Relaxed structures from a DFT study of Sb on Ge's site at the 30° Shockley partial in Ge (Fd-3m)

They can include metastable forms and reference structures, such as a clean host or a free molecule. Learned potentials proposed many of the starting structures, and made any amorphous part.

The defect in the dipole's cell (Ge575Sb, charge -1), relaxed in r2SCAN:
576
Lattice="21.4749 -19.7064 0.976 20.3655 19.7064 -0.8394 0 0 16.0607" pbc="T T T"
Ge 12.514 9.43 -0.341
Ge 28.771 10.248 -0.283
Ge 17.224 6.145 -0.165
Ge 26.493 6.96 -0.184
Ge 19.526 9.417 -0.152
Ge 26.471 9.41 -0.196
Ge 14.853 10.246 -0.223
Ge 14.878 12.719 -0.207
Ge 17.278 3.687 -0.094
Ge 24.241 3.683 -0.073
Ge 24.187 6.137 -0.132
Ge 19.546 6.958 -0.134
Ge 21.846 10.233 -0.147
Ge 21.855 12.691 -0.119
Ge 17.223 13.517 -0.129
Ge 24.17 13.511 -0.145
Ge 17.286 15.977 -0.055
Ge 24.21 15.969 -0.08
Ge 21.938 2.859 -0.048
Ge 19.628 16.807 -0.027
Ge 19.744 -0.417 0.087
Ge 15.199 0.405 0.073
Ge 22.042 0.403 0.066
Ge 12.936 -0.431 0.152
Ge 12.97 -2.903 0.285
Ge 26.869 -2.867 0.275
Ge 29.325 -6.947 0.426
Ge 10.747 -6.307 0.459
Ge 31.661 -6.082 0.524
Ge 10.741 -3.9 0.458
Ge 31.659 -3.584 0.468
Ge 8.409 -7.027 0.582
Ge 6.145 -2.895 0.699
Ge 34.036 -2.811 0.855
Ge 6.213 -0.409 0.871
Ge 3.961 0.429 0.968
Ge 41.33 -0.428 1.111
Ge 39.054 0.412 1.174
Ge 4.237 2.888 1.198
Ge 34.305 -0.358 1.286
Ge 6.606 3.689 1.279
Ge 6.65 6.156 1.366
Ge 34.566 3.749 1.478
Ge 34.582 6.191 1.531
Ge 8.998 6.943 1.579
Ge 11.347 10.277 1.637
Ge 32.249 3.013 1.704
Ge 13.712 6.139 1.745
Ge 29.933 7.053 1.713
Ge 29.93 9.479 1.716
Ge 9.603 -0.655 1.792
Ge 11.436 2.811 1.752
Ge 13.755 3.673 1.831
Ge 27.655 6.158 1.82
Ge 16.041 6.961 1.825
Ge 16.029 9.426 1.798
Ge 25.313 10.226 1.822
Ge 25.313 12.676 1.845
Ge 18.455 2.863 1.94
Ge 25.406 2.87 1.943
Ge 20.767 3.68 1.947
Ge 27.701 3.702 1.876
Ge 20.711 6.137 1.885
Ge 23.024 6.954 1.876
Ge 23.001 9.409 1.859
Ge 18.36 10.236 1.852
Ge 18.379 12.697 1.88
Ge 20.706 13.515 1.899
Ge 30.09 -0.386 2.026
Ge 20.761 15.974 1.971
Ge 23.084 16.805 1.954
Ge 16.285 -0.42 2.134
Ge 23.212 -0.42 2.086
Ge 11.751 0.383 2.132
Ge 18.584 0.408 2.093
Ge 25.494 0.413 2.069
Ge 18.774 -16.819 2.185
Ge 21.093 -15.987 2.167
Ge 21.14 -13.529 2.244
Ge 21.061 -3.694 2.212
Ge 16.42 -2.876 2.225
Ge 23.37 -2.874 2.22
Ge 16.522 -12.694 2.301
Ge 23.466 -12.709 2.261
Ge 16.522 -10.244 2.33
Ge 23.48 -10.247 2.294
Ge 18.832 -9.424 2.29
Ge 25.809 -9.432 2.343
Ge 18.808 -6.97 2.279
Ge 25.796 -6.968 2.323
Ge 14.171 -6.166 2.346
Ge 21.119 -6.15 2.269
Ge 14.128 -3.712 2.292
Ge 28.078 -3.677 2.323
Ge 32.259 0.644 2.323
Ge 28.124 -6.143 2.405
Ge 9.583 -3.012 2.432
Ge 30.399 -2.814 2.404
Ge 30.494 -10.276 2.509
Ge 11.893 -9.46 2.459
Ge 11.881 -7.022 2.481
Ge 32.842 -6.942 2.567
Ge 7.255 -6.218 2.61
Ge 7.278 -3.78 2.653
Ge 35.193 -6.153 2.768
Ge 35.237 -3.684 2.843
Ge 7.583 0.374 2.8
Ge 37.614 -2.893 2.935
Ge 2.861 -0.429 2.972
Ge 0.587 0.416 3.03
Ge 37.915 -0.436 3.161
Ge 35.655 0.392 3.233
Ge 7.803 2.823 3.269
Ge 35.7 2.875 3.437
Ge 10.177 6.082 3.623
Ge 33.43 7.003 3.562
Ge 10.173 3.585 3.685
Ge 31.105 3.881 3.695
Ge 31.09 6.289 3.702
Ge 12.511 6.942 3.724
Ge 12.515 9.427 3.676
Ge 28.778 10.256 3.749
Ge 26.498 6.969 3.834
Ge 26.474 9.42 3.822
Ge 14.854 10.242 3.793
Ge 14.876 12.713 3.813
Ge 14.948 2.856 3.885
Ge 28.871 2.892 3.876
Ge 17.27 3.681 3.925
Ge 24.245 3.687 3.945
Ge 17.217 6.142 3.853
Ge 24.192 6.142 3.885
Ge 19.54 6.956 3.884
Ge 19.524 9.416 3.864
Ge 21.846 10.234 3.871
Ge 21.86 12.693 3.897
Ge 17.217 13.518 3.889
Ge 24.18 13.513 3.871
Ge 24.229 15.972 3.934
Ge 28.919 0.421 4.018
Ge 21.943 2.862 3.967
Ge 17.275 15.979 3.968
Ge 19.614 16.807 3.992
Ge 19.776 -0.415 4.099
Ge 26.645 -0.409 4.095
Ge 15.074 0.403 4.122
Ge 22.066 0.407 4.085
Ge 22.23 -16.817 4.165
Ge 17.636 -15.986 4.216
Ge 24.567 -15.986 4.192
Ge 17.59 -3.699 4.234
Ge 24.558 -3.694 4.25
Ge 19.89 -2.871 4.208
Ge 12.768 -0.455 4.232
Ge 17.67 -13.528 4.288
Ge 24.623 -13.524 4.272
Ge 19.985 -12.705 4.261
Ge 26.962 -12.712 4.339
Ge 19.992 -10.246 4.294
Ge 15.365 -9.427 4.348
Ge 22.311 -9.427 4.298
Ge 15.342 -6.977 4.341
Ge 22.291 -6.969 4.285
Ge 17.647 -6.153 4.288
Ge 24.612 -6.153 4.315
Ge 12.971 -2.903 4.309
Ge 26.873 -2.86 4.293
Ge 13.066 -10.272 4.43
Ge 26.987 -10.242 4.365
Ge 29.335 -6.942 4.439
Ge 29.326 -9.427 4.487
Ge 10.698 -6.172 4.485
Ge 31.674 -6.086 4.535
Ge 10.684 -3.71 4.491
Ge 31.688 -3.591 4.474
Ge 8.401 -7.009 4.609
Ge 6.189 -2.928 4.709
Ge 6.41 -0.461 4.825
Ge 34.084 -2.848 4.854
Ge 4.111 0.406 4.942
Ge 32.319 0.639 4.901
Ge 34.471 -0.413 5.208
Ge 41.264 -0.428 5.151
Ge 38.989 0.412 5.219
Ge 4.259 2.877 5.204
Ge 6.619 3.68 5.275
Ge 6.659 6.151 5.371
Ge 34.59 3.767 5.469
Ge 34.591 6.204 5.544
Ge 32.293 2.986 5.601
Ge 9.003 6.942 5.589
Ge 29.953 7.016 5.748
Ge 29.94 9.452 5.74
Ge 11.346 10.278 5.653
Ge 11.404 2.793 5.783
Ge 13.7 6.128 5.766
Ge 27.661 6.154 5.834
Ge 16.032 6.954 5.843
Ge 16.025 9.421 5.816
Ge 25.311 10.223 5.841
Ge 30.283 -0.353 5.945
Ge 13.736 3.655 5.853
Ge 27.707 3.701 5.883
Ge 20.713 6.138 5.899
Ge 23.025 6.955 5.891
Ge 23 9.408 5.876
Ge 18.357 10.234 5.868
Ge 18.378 12.696 5.895
Ge 25.308 12.672 5.869
Ge 20.706 13.517 5.912
Ge 18.459 2.864 5.954
Ge 25.414 2.866 5.957
Ge 20.77 3.682 5.962
Ge 20.763 15.976 5.982
Ge 23.089 16.808 5.962
Ge 16.318 -0.422 6.104
Ge 23.225 -0.418 6.114
Ge 18.604 0.409 6.082
Ge 25.517 0.411 6.099
Ge 18.762 -16.819 6.206
Ge 21.085 -15.985 6.187
Ge 21.063 -3.692 6.229
Ge 16.423 -2.878 6.233
Ge 23.373 -2.872 6.236
Ge 21.136 -13.526 6.261
Ge 16.53 -12.689 6.311
Ge 23.461 -12.701 6.279
Ge 16.525 -10.24 6.344
Ge 23.482 -10.24 6.31
Ge 18.835 -9.421 6.307
Ge 18.809 -6.967 6.298
Ge 25.807 -6.956 6.337
Ge 21.121 -6.148 6.286
Ge 14.133 -3.717 6.313
Ge 28.109 -3.654 6.333
Ge 11.577 0.357 6.257
Ge 11.895 -9.468 6.441
Ge 25.813 -9.423 6.36
Ge 11.884 -7.031 6.441
Ge 14.176 -6.171 6.354
Ge 28.139 -6.127 6.415
Ge 30.446 -2.793 6.404
Ge 30.495 -10.277 6.523
Ge 32.838 -6.942 6.588
Ge 7.247 -6.222 6.643
Ge 9.551 -3.001 6.584
Ge 7.256 -3.787 6.708
Ge 35.189 -6.162 6.789
Ge 35.232 -3.698 6.875
Ge 2.905 -0.424 6.933
Ge 7.402 0.413 6.925
Ge 37.594 -2.888 6.957
Ge 0.619 0.414 7.005
Ge 37.8 -0.421 7.199
Ge 9.535 -0.649 7.259
Ge 35.519 0.436 7.272
Ge 7.768 2.847 7.303
Ge 35.668 2.903 7.458
Ge 10.168 6.089 7.643
Ge 33.428 7.009 7.574
Ge 10.156 3.594 7.707
Ge 31.177 3.692 7.699
Ge 31.138 6.151 7.701
Ge 12.505 6.945 7.742
Ge 12.512 9.43 7.692
Ge 26.497 6.957 7.849
Ge 26.473 9.406 7.836
Ge 14.853 10.242 7.811
Ge 28.776 10.239 7.761
Ge 14.876 12.713 7.832
Ge 14.963 2.854 7.897
Ge 28.885 2.886 7.877
Ge 17.276 3.689 7.939
Ge 17.222 6.147 7.868
Ge 24.19 6.136 7.9
Ge 19.544 6.959 7.898
Ge 19.524 9.418 7.88
Ge 21.844 10.234 7.887
Ge 21.852 12.693 7.914
Ge 17.218 13.522 7.902
Ge 24.168 13.512 7.888
Ge 29.098 0.438 7.983
Ge 21.942 2.858 7.982
Ge 24.246 3.682 7.957
Ge 17.276 15.984 7.981
Ge 24.208 15.97 7.953
Ge 19.619 16.809 8.005
Ge 19.746 -0.417 8.12
Ge 26.78 -0.402 8.073
Ge 15.195 0.405 8.106
Ge 22.046 0.402 8.1
Ge 22.235 -16.818 8.175
Ge 17.619 -15.987 8.235
Ge 24.574 -15.99 8.196
Ge 19.886 -2.872 8.223
Ge 12.934 -0.432 8.185
Ge 17.664 -13.529 8.306
Ge 24.626 -13.528 8.28
Ge 19.98 -12.705 8.278
Ge 26.966 -12.721 8.349
Ge 19.994 -10.246 8.309
Ge 22.313 -9.425 8.314
Ge 22.298 -6.965 8.299
Ge 17.637 -6.152 8.304
Ge 24.621 -6.146 8.327
Ge 17.584 -3.695 8.25
Ge 24.571 -3.686 8.259
Ge 12.969 -2.904 8.318
Ge 26.892 -2.856 8.301
Ge 13.048 -10.252 8.445
Ge 26.988 -10.248 8.378
Ge 15.359 -9.434 8.364
Ge 15.332 -6.983 8.359
Ge 29.324 -9.428 8.501
Ge 29.331 -6.943 8.455
Ge 10.747 -6.309 8.491
Ge 10.741 -3.901 8.49
Ge 31.684 -3.583 8.497
Ge 8.412 -7.033 8.62
Ge 31.664 -6.079 8.553
Ge 6.143 -2.892 8.733
Ge 34.065 -2.819 8.864
Ge 6.212 -0.407 8.905
Ge 3.959 0.429 9
Ge 41.293 -0.425 9.14
Ge 34.234 -0.359 9.186
Ge 39.003 0.408 9.205
Ge 4.236 2.888 9.23
Ge 6.604 3.689 9.31
Ge 6.649 6.157 9.397
Ge 34.542 3.758 9.501
Ge 34.579 6.193 9.556
Ge 8.997 6.945 9.609
Ge 32.283 2.86 9.708
Ge 29.972 6.978 9.725
Ge 29.948 9.424 9.737
Ge 11.344 10.281 9.67
Ge 9.604 -0.656 9.825
Ge 11.435 2.812 9.784
Ge 13.711 6.141 9.777
Ge 27.67 6.143 9.843
Ge 16.027 9.428 9.834
Ge 13.754 3.674 9.863
Ge 27.718 3.689 9.894
Ge 20.712 6.136 9.915
Ge 16.039 6.963 9.858
Ge 23.026 6.953 9.906
Ge 23.002 9.408 9.89
Ge 18.358 10.238 9.883
Ge 25.314 10.223 9.852
Ge 18.374 12.699 9.911
Ge 25.314 12.674 9.875
Ge 20.702 13.518 9.93
Ge 18.457 2.862 9.97
Ge 25.422 2.861 9.963
Ge 20.769 3.679 9.976
Ge 20.755 15.976 10.002
Ge 23.079 16.806 9.984
Ge 23.257 -0.418 10.098
Ge 30.233 -0.343 10.05
Ge 18.583 0.407 10.123
Ge 25.56 0.405 10.062
Ge 18.759 -16.822 10.218
Ge 21.083 -15.99 10.198
Ge 21.066 -3.692 10.24
Ge 23.378 -2.873 10.244
Ge 16.285 -0.422 10.165
Ge 11.75 0.384 10.165
Ge 21.135 -13.531 10.275
Ge 16.52 -12.697 10.33
Ge 23.462 -12.71 10.291
Ge 23.48 -10.247 10.324
Ge 18.833 -9.424 10.32
Ge 18.81 -6.969 10.308
Ge 21.123 -6.149 10.297
Ge 14.128 -3.716 10.322
Ge 28.098 -3.669 10.346
Ge 16.419 -2.879 10.256
Ge 16.522 -10.247 10.359
Ge 25.809 -9.43 10.372
Ge 25.801 -6.965 10.352
Ge 14.171 -6.172 10.377
Ge 28.129 -6.137 10.433
Ge 30.412 -2.788 10.421
Ge 30.492 -10.274 10.54
Ge 11.896 -9.471 10.488
Ge 11.881 -7.031 10.511
Ge 9.583 -3.013 10.463
Ge 32.836 -6.937 10.602
Ge 7.255 -6.218 10.641
Ge 32.431 0.572 10.563
Ge 7.278 -3.78 10.684
Ge 35.186 -6.147 10.802
Ge 7.584 0.375 10.83
Ge 35.227 -3.677 10.877
Ge 37.6 -2.883 10.972
Ge 2.848 -0.427 10.999
Ge 0.569 0.415 11.054
Ge 37.847 -0.42 11.207
Ge 35.565 0.422 11.177
Ge 7.803 2.825 11.299
Ge 35.668 2.892 11.46
Ge 33.426 6.986 11.593
Ge 10.173 3.587 11.716
Ge 31.123 3.774 11.681
Ge 10.176 6.085 11.653
Ge 31.107 6.206 11.74
Ge 12.513 9.431 11.707
Ge 12.51 6.945 11.755
Ge 26.478 9.412 11.848
Ge 28.787 10.236 11.761
Ge 14.85 10.251 11.828
Ge 14.868 12.725 11.849
Ge 14.949 2.855 11.915
Ge 28.864 2.883 11.912
Ge 17.217 6.141 11.883
Ge 24.198 6.136 11.91
Ge 19.54 6.956 11.913
Ge 26.506 6.96 11.857
Ge 19.524 9.416 11.893
Ge 21.845 10.234 11.899
Ge 21.86 12.693 11.925
Ge 17.213 13.521 11.92
Ge 24.179 13.513 11.899
Ge 28.948 0.421 11.988
Ge 21.95 2.86 11.993
Ge 17.271 3.68 11.955
Ge 24.253 3.68 11.966
Ge 17.269 15.981 11.997
Ge 24.229 15.972 11.962
Ge 19.609 16.808 12.023
Ge 19.789 -0.417 12.12
Ge 26.674 -0.414 12.118
Ge 22.086 0.404 12.096
Ge 22.223 -16.818 12.195
Ge 24.561 -15.987 12.221
Ge 19.893 -2.873 12.235
Ge 15.074 0.402 12.152
Ge 17.617 -15.99 12.25
Ge 17.662 -13.532 12.321
Ge 24.62 -13.526 12.302
Ge 19.979 -12.708 12.292
Ge 19.989 -10.249 12.324
Ge 22.309 -9.429 12.328
Ge 22.29 -6.97 12.314
Ge 17.646 -6.156 12.317
Ge 24.611 -6.156 12.342
Ge 17.591 -3.701 12.263
Ge 24.558 -3.696 12.275
Ge 12.971 -2.905 12.338
Ge 26.874 -2.867 12.312
Ge 12.768 -0.457 12.262
Ge 26.959 -12.714 12.369
Ge 26.984 -10.244 12.395
Ge 15.362 -9.435 12.378
Ge 15.342 -6.983 12.371
Ge 13.063 -10.285 12.463
Ge 29.323 -9.428 12.517
Ge 29.328 -6.944 12.47
Ge 10.7 -6.178 12.514
Ge 10.684 -3.715 12.521
Ge 31.663 -3.58 12.499
Ge 8.406 -7.023 12.629
Ge 31.662 -6.077 12.569
Ge 6.188 -2.925 12.736
Ge 34.045 -2.827 12.875
Ge 6.408 -0.459 12.851
Ge 4.108 0.408 12.966
Ge 34.363 -0.376 13.183
Ge 41.251 -0.426 13.179
Ge 38.972 0.413 13.245
Ge 4.258 2.877 13.232
Ge 6.619 3.681 13.305
Ge 6.659 6.152 13.401
Ge 34.579 3.757 13.522
Ge 34.584 6.197 13.581
Ge 9.003 6.944 13.619
Ge 32.251 3.056 13.714
Ge 11.346 10.283 13.684
Ge 11.405 2.793 13.813
Ge 13.701 6.128 13.795
Ge 29.952 7.009 13.76
Ge 16.025 9.421 13.845
Ge 29.94 9.446 13.759
Ge 13.737 3.655 13.882
Ge 27.7 3.697 13.917
Ge 20.715 6.136 13.926
Ge 27.659 6.151 13.865
Ge 16.033 6.954 13.873
Ge 23.028 6.952 13.916
Ge 23.002 9.406 13.902
Ge 18.358 10.233 13.897
Ge 25.313 10.221 13.866
Ge 18.379 12.695 13.922
Ge 25.309 12.67 13.895
Ge 20.707 13.516 13.94
Ge 30.034 -0.413 14.046
Ge 18.462 2.862 13.981
Ge 25.408 2.864 13.988
Ge 20.773 3.68 13.987
Ge 20.765 15.976 14.008
Ge 23.091 16.808 13.99
Ge 16.323 -0.423 14.13
Ge 23.221 -0.42 14.136
Ge 18.612 0.408 14.105
Ge 25.511 0.408 14.112
Ge 18.753 -16.82 14.237
Ge 21.078 -15.987 14.218
Ge 21.131 -13.529 14.291
Ge 16.524 -12.693 14.347
Ge 23.456 -12.707 14.309
Ge 23.475 -10.247 14.34
Ge 18.833 -9.424 14.338
Ge 18.807 -6.969 14.328
Ge 21.119 -6.151 14.316
Ge 14.134 -3.718 14.342
Ge 21.062 -3.694 14.258
Ge 16.424 -2.879 14.262
Ge 23.372 -2.875 14.263
Ge 11.577 0.357 14.286
Ge 16.522 -10.243 14.377
Ge 25.804 -9.434 14.39
Ge 25.791 -6.972 14.368
Ge 14.177 -6.173 14.383
Ge 28.119 -6.151 14.448
Ge 28.07 -3.687 14.363
Ge 30.39 -2.831 14.44
Ge 11.895 -9.472 14.472
Ge 11.885 -7.035 14.472
Ge 30.494 -10.274 14.553
Ge 32.836 -6.934 14.616
Ge 9.551 -3.002 14.611
Sb 32.363 0.593 14.572
Ge 7.248 -6.225 14.662
Ge 7.256 -3.788 14.732
Ge 35.181 -6.131 14.823
Ge 35.216 -3.652 14.902
Ge 37.599 -2.885 14.991
Ge 2.909 -0.424 14.958
Ge 0.624 0.415 15.026
Ge 7.401 0.414 14.952
Ge 9.534 -0.649 15.285
Ge 37.84 -0.426 15.255
Ge 35.55 0.397 15.308
Ge 7.768 2.848 15.332
Ge 35.672 2.875 15.498
Ge 33.423 7.012 15.614
Ge 10.156 3.594 15.737
Ge 10.168 6.089 15.672
Ge 31.115 3.814 15.763
Ge 31.1 6.244 15.77
Ge 12.506 6.945 15.771
Ge 14.964 2.854 15.926
Ge 28.858 2.891 15.926
Ge 26.658 -0.414 16.148
Ge 28.93 0.426 16.057
Ge 22.237 -16.818 16.202
Ge 24.575 -15.99 16.225
Ge 17.617 -15.99 16.27
Ge 17.662 -13.532 16.338
Ge 24.626 -13.528 16.309
Ge 19.979 -12.709 16.309
Ge 19.99 -10.25 16.34
Ge 22.309 -9.43 16.345
Ge 22.29 -6.971 16.331
Ge 17.638 -6.151 16.335
Ge 17.584 -3.695 16.28
Ge 24.553 -3.696 16.294
Ge 19.886 -2.872 16.253
Ge 26.966 -12.722 16.379
Ge 26.986 -10.25 16.408
Ge 15.359 -9.429 16.396
Ge 15.333 -6.979 16.39
Ge 24.611 -6.155 16.36
Ge 13.05 -10.248 16.48
Ge 29.323 -9.431 16.532
